Relaxed structures: Pbam PbZrO3(100) on Fm-3m Rb2O(110)

1 cell of PbZrO3(100) on 3 of Rb2O(110), with [001] along [1-1-2]; the film is strained by +0.2% and −1.6% in the plane and +0.9% along its normal. The learned potential PET-MAD placed the film on the substrate, for up to three pairs of terminations. DFT then relaxed up to 6 Å on each side of the interface, with the rest of the substrate held and the rest of the film rigid, and the same atoms of each slab alone.

The interface (108 O, 28 Pb, 48 Rb and 28 Zr atoms), relaxed in r2SCAN+rVV10:
212
Lattice="4.7417 6.7058 0 -9.4834 6.7058 0 0 0 53.76" pbc="T T F"
Rb 0.004 1.752 7.04
Rb -4.745 4.96 7.041
Rb -0.004 4.96 7.041
Rb -4.737 8.457 7.04
Rb 0.004 8.457 7.04
Rb -4.745 11.666 7.041
O -2.38 3.351 7.404
O 2.362 3.351 7.404
O -2.38 10.057 7.404
O -4.747 6.706 9.353
O -0.006 6.706 9.353
O 4.736 6.706 9.353
Rb -7.115 5.045 9.536
Rb -2.374 5.045 9.536
Rb 2.368 5.045 9.536
Rb -7.112 8.366 9.54
Rb -2.371 8.366 9.54
Rb 2.371 8.366 9.54
Rb 0 1.676 11.915
O -2.371 3.353 11.915
O 2.371 3.353 11.915
Rb -4.742 5.029 11.915
Rb 0 5.029 11.915
Rb -4.742 8.382 11.915
Rb 0 8.382 11.915
O -2.371 10.059 11.915
Rb -4.742 11.735 11.915
O 0 0 14.286
Rb -2.371 1.676 14.286
Rb -7.113 5.029 14.286
Rb -2.371 5.029 14.286
Rb 2.371 5.029 14.286
O -4.742 6.706 14.286
O 0 6.706 14.286
Rb -7.113 8.382 14.286
Rb -2.371 8.382 14.286
Rb 0 1.676 16.656
O -2.371 3.353 16.656
O 2.371 3.353 16.656
Rb -4.742 5.029 16.656
Rb 0 5.029 16.656
Rb -4.742 8.382 16.656
Rb 0 8.382 16.656
O -2.371 10.059 16.656
Rb -4.742 11.735 16.656
O 0 0 19.027
Rb -2.371 1.676 19.027
Rb -7.113 5.029 19.027
Rb -2.371 5.029 19.027
Rb 2.371 5.029 19.027
O -4.742 6.706 19.027
O 0 6.706 19.027
Rb -7.113 8.382 19.027
Rb -2.371 8.382 19.027
O -2.923 3.345 21.117
O -2.541 9.943 21.259
Rb -0.333 8.288 21.479
Rb -4.695 11.499 21.519
Rb -5.155 4.86 21.555
Rb -4.503 8.105 21.616
Rb 0.736 1.346 21.762
Rb 0.982 4.814 22.215
O -6.685 9.641 22.17
Rb -2.113 5.485 22.527
Rb -2.208 1.671 22.891
O -4.352 6.102 23.902
O -4.261 13.054 23.908
O 0.316 6.748 24
O -0.775 3.781 24.206
Rb -6.614 7.507 24.518
Rb -4.226 10.497 24.694
O -3.291 2.493 25.297
Rb -5.542 4.125 25.405
Rb 1.757 3.882 25.451
Pb -3.31 7.146 25.466
Pb -0.458 0.478 25.636
Zr 0.63 7.444 25.748
Zr -1.8 3.705 25.808
O -2.789 5.255 26.618
O -8.161 7.875 26.822
O -0.913 8.047 26.766
O -5.144 12.012 26.892
O 1.6 6.201 26.989
O -5.002 6.911 27
O -0.493 3.392 27.235
O -3.212 9.867 27.31
O -5.216 3.956 28.196
Pb -3.199 12.056 28.187
Zr 0.705 2.211 28.442
Zr 2.931 5.57 28.422
Zr -4.133 5.665 28.446
Pb -5.02 8.803 28.418
O 2.229 3.642 28.452
Zr -1.709 8.976 28.464
O -0.9 0.813 28.797
Pb -2.997 2.338 28.777
Pb -0.735 5.66 28.785
O -2.738 7.206 28.767
O -2.788 4.508 29.662
O -0.196 8.195 29.748
O -4.979 11.697 29.833
O -5.185 6.523 29.959
O -0.209 3.36 30.062
O 1.747 6.047 30.067
O -7.866 7.924 30.062
O -2.848 9.701 30.079
Pb -0.518 0.558 31.091
O -2.608 2.069 31.104
Pb 1.711 3.947 31.259
O -0.819 5.818 31.284
Zr -6.439 7.282 31.381
Zr -4.07 10.63 31.383
Zr -1.697 3.929 31.478
Zr 0.67 7.277 31.475
O -5.56 9.169 31.581
Pb -5.221 3.899 31.676
O -7.349 5.407 31.725
Pb -2.908 7.304 31.718
O -3.146 4.627 32.739
O -0.484 8.407 32.732
O -0.416 3.236 32.914
O 1.744 6.302 32.916
O -5.045 6.761 32.919
O -3.113 9.483 32.913
O -7.676 7.84 33.087
O -5.008 11.617 33.085
O -5.55 4.131 34.101
Pb -7.67 5.644 34.146
Pb -5.241 8.944 34.107
O -2.594 7.074 34.24
Zr 0.659 2.257 34.35
Zr 3.025 5.605 34.348
Zr -4.082 5.613 34.442
Zr -1.713 8.96 34.444
O 2.146 3.721 34.545
Pb -2.927 2.286 34.643
O -0.81 0.779 34.694
Pb -0.501 5.585 34.681
O -2.928 4.488 35.702
O -0.265 8.258 35.703
O -0.299 3.412 35.876
O 1.632 6.129 35.883
O -5.154 6.586 35.884
O -2.994 9.649 35.882
O -7.887 7.978 36.051
O -5.223 11.754 36.056
Pb -0.482 0.54 37.114
O -2.607 2.055 37.064
Pb 1.833 3.948 37.073
O -0.819 5.818 37.217
Zr -6.439 7.282 37.313
Zr -4.07 10.63 37.315
Zr -1.697 3.929 37.411
Zr 0.67 7.277 37.408
O -5.56 9.169 37.514
Pb -5.221 3.899 37.608
O -7.349 5.407 37.658
Pb -2.908 7.304 37.65
O -3.146 4.627 38.671
O -0.484 8.407 38.665
O -0.416 3.236 38.847
O 1.744 6.302 38.849
O -3.113 9.483 38.846
O -5.045 6.761 38.852
O -7.676 7.84 39.02
O -5.008 11.617 39.018
O -5.55 4.131 40.033
Pb -5.241 8.944 40.04
Pb -7.67 5.644 40.079
O -2.594 7.074 40.173
Zr 0.659 2.257 40.283
Zr 3.025 5.605 40.281
Zr -4.082 5.613 40.374
Zr -1.713 8.96 40.377
O 2.146 3.721 40.478
O -0.81 0.779 40.626
Pb -2.927 2.286 40.575
Pb -0.501 5.585 40.613
O -0.409 3.442 41.709
O 1.554 6.212 41.713
O -5.159 6.671 41.746
O -3.071 9.622 41.746
O -3.071 4.492 41.762
O -0.317 8.38 41.76
O -7.898 8.139 42.026
O -5.372 11.712 42.027
O -2.504 1.979 42.876
Pb 2.023 3.813 42.944
Pb -0.465 0.534 43.022
O -0.79 5.795 43.212
Zr -1.682 3.939 43.303
O -7.509 5.515 43.306
Zr -6.448 7.218 43.267
Zr 0.663 7.256 43.297
O -5.606 9.199 43.336
Zr -4.016 10.655 43.266
Pb -3.038 7.386 43.44
Pb -5.177 3.873 43.57
O -4.94 6.865 44.629
O -3.184 9.349 44.625
O -3.191 4.194 44.674
O -0.08 8.595 44.672
O -0.621 3.027 44.858
O 1.871 6.564 44.864
O -7.569 8.061 44.956
O -5.192 11.427 44.953
Pb -5.087 8.83 45.767
Pb -3.113 2.403 45.978
Zr 0.664 2.234 46.081
Zr 3.049 5.611 46.081
O 1.87 3.91 46.605
O -0.606 0.633 46.676

The strained slab of Pbam PbZrO3(100) alone (84 O, 28 Pb and 28 Zr atoms), relaxed in r2SCAN+rVV10:
140
Lattice="4.7417 6.7058 0 -9.4834 6.7058 0 0 0 35.84" pbc="T T F"
O -2.827 2.208 7.109
O -0.533 5.616 7.17
Zr -1.721 3.928 7.7
Zr 0.667 7.296 7.699
Pb -0.346 0.422 7.851
Pb -3.059 7.393 8.026
O -2.956 4.841 8.815
O -0.598 8.15 8.827
O 1.958 6.533 8.94
O -0.584 2.984 8.962
O -8.097 7.651 9.12
O -4.971 12.043 9.132
O -4.958 6.9 9.188
O -3.213 9.355 9.182
Pb -7.748 5.694 10.28
Pb -5.098 8.853 10.391
Zr 0.676 2.29 10.489
O -5.333 3.98 10.502
Zr -4.134 5.588 10.532
Zr 3.003 5.575 10.495
O -2.544 7.036 10.455
Zr -1.705 9.018 10.529
O 2.117 3.736 10.563
Pb -2.97 2.309 10.744
Pb -0.705 5.733 10.842
O -0.933 0.864 10.872
O -2.727 4.537 11.735
O -0.255 8.045 11.74
O -7.826 7.79 11.979
O -5.022 11.762 11.985
O -0.202 3.262 12.133
O 1.787 6.082 12.13
O -5.052 6.609 12.066
O -2.981 9.543 12.061
Pb -0.537 0.589 13.141
O -2.672 2.096 13.157
Pb 1.746 3.999 13.298
O -0.816 5.812 13.323
Zr -6.435 7.276 13.419
Zr -4.067 10.624 13.421
Zr -1.693 3.923 13.517
Zr 0.673 7.271 13.513
O -5.556 9.163 13.619
Pb -5.217 3.893 13.714
O -7.345 5.401 13.764
Pb -2.905 7.298 13.756
O -3.143 4.621 14.777
O -0.48 8.401 14.77
O -0.413 3.23 14.952
O 1.748 6.296 14.954
O -5.042 6.755 14.957
O -3.109 9.477 14.952
O -7.672 7.833 15.125
O -5.004 11.611 15.123
O -5.546 4.125 16.139
Pb -5.237 8.938 16.145
Pb -7.667 5.638 16.184
O -2.59 7.068 16.279
Zr 0.663 2.251 16.388
Zr 3.029 5.599 16.386
Zr -4.078 5.607 16.48
Zr -1.71 8.954 16.482
O 2.15 3.715 16.584
O -0.806 0.773 16.732
Pb -2.923 2.28 16.681
Pb -0.498 5.579 16.719
O -2.924 4.482 17.74
O -0.261 8.252 17.742
O -0.295 3.405 17.914
O 1.635 6.123 17.922
O -5.151 6.58 17.923
O -2.991 9.643 17.92
O -7.884 7.971 18.089
O -5.22 11.748 18.094
O -2.604 2.049 19.102
Pb 1.836 3.942 19.111
Pb -0.478 0.534 19.152
O -0.816 5.812 19.255
Zr -1.693 3.923 19.45
Zr -6.435 7.276 19.352
Zr 0.673 7.271 19.446
Zr -4.067 10.624 19.354
Pb -5.217 3.893 19.647
O -5.556 9.163 19.552
O -7.345 5.401 19.696
Pb -2.905 7.298 19.689
O -3.143 4.621 20.71
O -0.48 8.401 20.703
O -0.413 3.23 20.885
O 1.748 6.296 20.887
O -5.042 6.755 20.89
O -3.109 9.477 20.884
O -7.672 7.833 21.058
O -5.004 11.611 21.056
O -5.546 4.125 22.072
Pb -7.667 5.638 22.117
Pb -5.237 8.938 22.078
O -2.59 7.068 22.212
Zr 0.663 2.251 22.321
Zr 3.029 5.599 22.319
Zr -4.078 5.607 22.413
Zr -1.71 8.954 22.415
O 2.15 3.715 22.516
Pb -2.923 2.28 22.614
O -0.806 0.773 22.665
Pb -0.498 5.579 22.652
O -0.405 3.436 23.748
O -3.067 4.486 23.801
O 1.558 6.206 23.751
O -5.155 6.665 23.784
O -0.313 8.374 23.798
O -3.067 9.616 23.784
O -7.894 8.133 24.064
O -5.368 11.706 24.065
O -2.501 1.973 24.914
Pb 2.027 3.807 24.983
Pb -0.462 0.528 25.061
O -0.786 5.789 25.25
Zr -1.678 3.933 25.341
O -7.505 5.509 25.344
Zr -6.445 7.212 25.306
Zr 0.667 7.25 25.336
Zr -4.013 10.649 25.304
O -5.602 9.193 25.374
Pb -3.035 7.38 25.479
Pb -5.173 3.867 25.608
O -3.187 4.188 26.712
O -4.936 6.859 26.667
O -0.076 8.589 26.71
O -3.18 9.343 26.663
O -0.618 3.021 26.896
O 1.875 6.558 26.902
O -7.565 8.055 26.994
O -5.188 11.421 26.991
Pb -5.083 8.824 27.805
Pb -3.109 2.397 28.016
Zr 0.668 2.228 28.119
Zr 3.053 5.605 28.12
O 1.874 3.904 28.644
O -0.603 0.627 28.714

The interface (108 O, 28 Pb, 48 Rb and 28 Zr atoms), relaxed in r2SCAN+rVV10:
212
Lattice="4.7417 6.7058 0 -9.4834 6.7058 0 0 0 53.76" pbc="T T F"
Rb 0.004 1.752 6.848
Rb -4.745 4.96 6.849
Rb -0.004 4.96 6.849
Rb -4.737 8.457 6.848
Rb 0.004 8.457 6.848
Rb -4.745 11.666 6.849
O -2.38 3.351 7.213
O 2.362 3.351 7.213
O -2.38 10.057 7.213
O -4.747 6.706 9.161
O -0.006 6.706 9.161
O 4.736 6.706 9.161
Rb -7.115 5.045 9.344
Rb -2.374 5.045 9.344
Rb 2.368 5.045 9.344
Rb -7.112 8.366 9.349
Rb -2.371 8.366 9.349
Rb 2.371 8.366 9.349
Rb 0 1.676 11.723
O -2.371 3.353 11.723
O 2.371 3.353 11.723
Rb -4.742 5.029 11.723
Rb 0 5.029 11.723
Rb -4.742 8.382 11.723
Rb 0 8.382 11.723
O -2.371 10.059 11.723
Rb -4.742 11.735 11.723
O 0 0 14.094
Rb -2.371 1.676 14.094
Rb -7.113 5.029 14.094
Rb -2.371 5.029 14.094
Rb 2.371 5.029 14.094
O -4.742 6.706 14.094
O 0 6.706 14.094
Rb -7.113 8.382 14.094
Rb -2.371 8.382 14.094
Rb 0 1.676 16.465
O -2.371 3.353 16.465
O 2.371 3.353 16.465
Rb -4.742 5.029 16.465
Rb 0 5.029 16.465
Rb -4.742 8.382 16.465
Rb 0 8.382 16.465
O -2.371 10.059 16.465
Rb -4.742 11.735 16.465
O 0 0 18.835
Rb -2.371 1.676 18.835
Rb -7.113 5.029 18.835
Rb -2.371 5.029 18.835
Rb 2.371 5.029 18.835
O -4.742 6.706 18.835
O 0 6.706 18.835
Rb -7.113 8.382 18.835
Rb -2.371 8.382 18.835
O -7.12 9.97 21.001
Rb 0.024 1.903 21.056
O -2.358 10.28 21.08
Rb -4.564 11.793 21.247
O -2.344 3.332 21.272
Rb -4.666 5.153 21.347
Rb -0.285 5.226 21.324
Rb -4.526 8.535 21.279
Rb -0.396 8.594 21.59
Rb -7.129 7.354 22.961
Rb 2.332 4.572 23.165
Rb 2.419 8.294 23.327
O -4.559 7.045 23.55
O 0.083 6.732 23.88
O -4.884 13.101 24.03
Rb -2.428 5.753 24.457
O 1.222 2.437 24.647
Rb -3.581 8.926 25.254
Rb -5.695 5.587 25.541
O -5.774 10.783 25.581
Pb 0.909 6.151 25.772
Zr -5.013 12.599 25.857
Pb -1.08 2.927 26.205
Zr -7.172 9.501 26.15
O -0.818 5.245 26.931
O -6.108 8.061 26.943
O -3.4 12.002 26.881
O 3.629 7.291 27.08
O 0.833 7.979 27.073
O 0.821 3.134 27.43
O -3.799 6.42 27.44
O -1.024 10.261 27.618
Pb -1.09 8.052 28.282
O -1.792 3.016 28.379
Zr -4.891 7.641 28.55
O -3.667 9.326 28.628
Zr -2.587 11.129 28.554
Pb -3.804 4.511 28.678
Zr 2.186 7.75 28.669
Zr -0.173 4.52 28.811
O 1.345 5.846 28.915
Pb -8.51 7.777 29.031
O -6.301 6.142 29.111
Pb -6.081 11.039 29.094
O 0.717 8.515 29.984
O -6.103 8.905 30.021
O 0.731 3.222 30.144
O -1.399 5.396 30.135
O 3.583 7.189 30.072
O -4.075 11.715 30.055
O -4.019 6.926 30.398
O -1.582 10.425 30.437
Pb -3.695 9.378 31.284
Pb -6.15 6.057 31.444
O 3.02 4.608 31.503
O -8.178 7.488 31.459
Zr -2.599 6.072 31.599
Zr -0.231 9.42 31.601
Zr -7.34 9.425 31.697
Zr -4.974 12.773 31.694
O -1.72 7.959 31.8
Pb -1.381 2.689 31.894
O -3.509 4.197 31.944
Pb 0.932 6.095 31.936
O 0.693 3.418 32.957
O 3.356 7.198 32.95
O -1.206 5.551 33.138
O 0.727 8.273 33.132
O -6.06 8.732 33.132
O -3.9 11.798 33.135
O -3.836 6.63 33.305
O -1.168 10.407 33.303
O -1.71 2.922 34.319
Pb -1.401 7.734 34.326
Pb -3.831 4.434 34.365
O 1.246 5.864 34.459
Zr -4.985 7.753 34.568
Zr -2.618 11.101 34.566
Zr -0.242 4.403 34.66
Zr 2.126 7.751 34.662
O -3.498 9.217 34.764
O -6.453 6.275 34.912
Pb -8.57 7.782 34.861
Pb -6.145 11.081 34.899
O 0.912 3.278 35.92
O 3.575 7.048 35.922
O -1.315 5.376 36.103
O 0.845 8.439 36.1
O -5.943 8.908 36.094
O -4.012 11.625 36.102
O -4.048 6.768 36.269
O -1.384 10.544 36.274
Pb -6.126 6.036 37.333
O -8.251 7.551 37.282
Pb -3.811 9.444 37.292
O 3.02 4.608 37.436
Zr -2.599 6.072 37.532
Zr -0.231 9.42 37.534
Zr -7.34 9.425 37.63
Zr -4.974 12.773 37.627
O -1.72 7.959 37.732
Pb -1.381 2.689 37.827
O -3.509 4.197 37.877
Pb 0.932 6.095 37.869
O 0.693 3.418 38.89
O 3.356 7.198 38.883
O -1.206 5.551 39.07
O 0.727 8.273 39.065
O -6.06 8.732 39.065
O -3.9 11.798 39.068
O -3.836 6.63 39.238
O -1.168 10.407 39.236
O -1.71 2.922 40.252
Pb -3.831 4.434 40.298
Pb -1.401 7.734 40.259
O 1.246 5.864 40.392
Zr -4.985 7.753 40.501
Zr -2.618 11.101 40.499
Zr -0.242 4.403 40.593
Zr 2.126 7.751 40.595
O -3.498 9.217 40.697
O -6.453 6.275 40.845
Pb -8.57 7.782 40.794
Pb -6.145 11.081 40.832
O 3.587 6.983 41.767
O 0.877 3.284 41.862
O -1.41 5.371 41.978
O -5.955 8.908 41.983
O -4.006 11.615 42.007
O 0.882 8.391 42.127
O -1.39 10.51 42.198
O -4.061 6.854 42.258
O -8.225 7.533 43.109
Pb -3.877 9.42 43.143
Pb -6.139 6.074 43.199
O 3.067 4.589 43.346
Zr -2.531 6.065 43.46
Zr -0.243 9.393 43.476
Zr -4.979 12.827 43.524
Zr -7.427 9.478 43.564
O -1.781 7.993 43.672
O -3.786 4.388 43.903
Pb 1.203 6.331 43.98
Pb -1.316 2.794 44.382
O 3.265 7.215 44.627
O 0.722 3.235 44.891
O -6.073 8.586 44.898
O -3.827 11.935 44.999
O -1.331 5.612 45.059
O 0.567 8.302 45.08
O -1.309 10.32 45.334
O -3.804 6.781 45.383
Pb -4.019 4.572 46.145
Pb -1.291 7.57 46.114
Zr -5.093 7.864 46.332
Zr -2.741 11.159 46.331
O -6.151 6.053 46.91
O -3.857 9.466 46.885

The strained slab of Pbam PbZrO3(100) alone (84 O, 28 Pb and 28 Zr atoms), relaxed in r2SCAN+rVV10:
140
Lattice="4.7417 6.7058 0 -9.4834 6.7058 0 0 0 35.84" pbc="T T F"
O -8.423 7.677 7.097
O -6.128 11.093 7.131
Zr -7.257 9.361 7.68
Zr -4.821 12.68 7.658
Pb -1.634 2.524 7.924
Pb 0.883 6.144 7.93
O 3.403 7.053 8.648
O 0.862 3.534 8.698
O -1.051 5.489 8.904
O 1.129 8.376 8.851
O -6.148 8.654 9.065
O -3.922 11.915 9.143
O -1.184 10.585 9.163
O -3.756 6.539 9.45
Pb -1.744 7.385 10.029
Pb -4.038 4.288 10.096
O -1.417 2.734 10.161
O 1.284 5.883 10.243
Zr -2.575 11.025 10.437
Zr -0.232 4.402 10.506
Zr -5.016 7.694 10.478
Zr 2.087 7.736 10.587
O -3.533 9.192 10.701
Pb -8.552 7.747 10.774
O -6.504 6.29 10.894
Pb -6.098 11.085 10.867
O 3.594 6.933 11.728
O 0.98 3.37 11.781
O -1.347 5.471 11.849
O 0.944 8.429 12.046
O -5.94 8.889 12.025
O -1.241 10.571 12.093
O -3.978 11.592 12.062
O -4.081 6.795 12.257
Pb -6.143 6.015 13.223
O -8.309 7.595 13.156
Pb -3.849 9.399 13.182
O 3.031 4.601 13.325
Zr -2.589 6.066 13.422
Zr -0.22 9.414 13.424
Zr -7.33 9.419 13.52
Zr -4.964 12.767 13.516
O -1.71 7.953 13.622
Pb -1.371 2.683 13.717
O -3.499 4.19 13.767
Pb 0.942 6.088 13.759
O 0.704 3.411 14.78
O 3.366 7.191 14.773
O -1.195 5.544 14.96
O 0.737 8.267 14.955
O -6.05 8.725 14.955
O -3.889 11.792 14.957
O -3.826 6.623 15.128
O -1.158 10.401 15.126
O -1.7 2.915 16.142
Pb -1.391 7.727 16.148
Pb -3.82 4.427 16.187
O 1.256 5.857 16.282
Zr -4.974 7.747 16.391
Zr -2.608 11.094 16.389
Zr -0.232 4.397 16.483
Zr 2.137 7.744 16.485
O -3.487 9.21 16.587
O -6.443 6.268 16.735
Pb -8.56 7.776 16.684
Pb -6.135 11.074 16.722
O 0.922 3.271 17.743
O 3.585 7.042 17.745
O -1.304 5.369 17.926
O 0.856 8.432 17.923
O -5.932 8.901 17.917
O -4.002 11.618 17.924
O -4.037 6.761 18.092
O -1.373 10.538 18.097
O -8.241 7.545 19.105
Pb -3.801 9.437 19.114
Pb -6.116 6.029 19.155
O 3.031 4.601 19.258
Zr -2.589 6.066 19.355
Zr -0.22 9.414 19.357
Zr -4.964 12.767 19.449
Zr -7.33 9.419 19.452
Pb -1.371 2.683 19.65
O -1.71 7.953 19.555
O -3.499 4.19 19.699
Pb 0.942 6.088 19.692
O 0.704 3.411 20.713
O 3.366 7.191 20.706
O -1.195 5.544 20.893
O 0.737 8.267 20.887
O -6.05 8.725 20.888
O -3.889 11.792 20.89
O -3.826 6.623 21.061
O -1.158 10.401 21.059
O -1.7 2.915 22.075
Pb -3.82 4.427 22.12
Pb -1.391 7.727 22.081
O 1.256 5.857 22.215
Zr -4.974 7.747 22.324
Zr -2.608 11.094 22.322
Zr -0.232 4.397 22.416
Zr 2.137 7.744 22.418
O -3.487 9.21 22.519
Pb -8.56 7.776 22.617
O -6.443 6.268 22.668
Pb -6.135 11.074 22.654
O 3.598 6.976 23.59
O 0.888 3.277 23.685
O -1.399 5.364 23.8
O -5.944 8.902 23.806
O -3.995 11.609 23.829
O 0.893 8.384 23.95
O -1.38 10.503 24.02
O -4.051 6.847 24.081
O -8.214 7.526 24.932
Pb -6.129 6.067 25.021
Pb -3.866 9.414 24.966
O 3.077 4.583 25.169
Zr -2.521 6.058 25.283
Zr -0.232 9.386 25.298
Zr -4.969 12.82 25.347
Zr -7.417 9.471 25.387
O -1.771 7.987 25.495
O -3.776 4.381 25.726
Pb 1.213 6.324 25.803
Pb -1.305 2.787 26.204
O 3.276 7.209 26.45
O 0.733 3.228 26.714
O -6.063 8.579 26.721
O -3.816 11.928 26.822
O -1.321 5.605 26.882
O 0.577 8.295 26.902
O -3.793 6.774 27.206
O -1.298 10.313 27.157
Pb -1.281 7.564 27.937
Pb -4.009 4.565 27.967
Zr -5.083 7.857 28.154
Zr -2.731 11.153 28.153
O -6.141 6.046 28.733
O -3.846 9.459 28.708
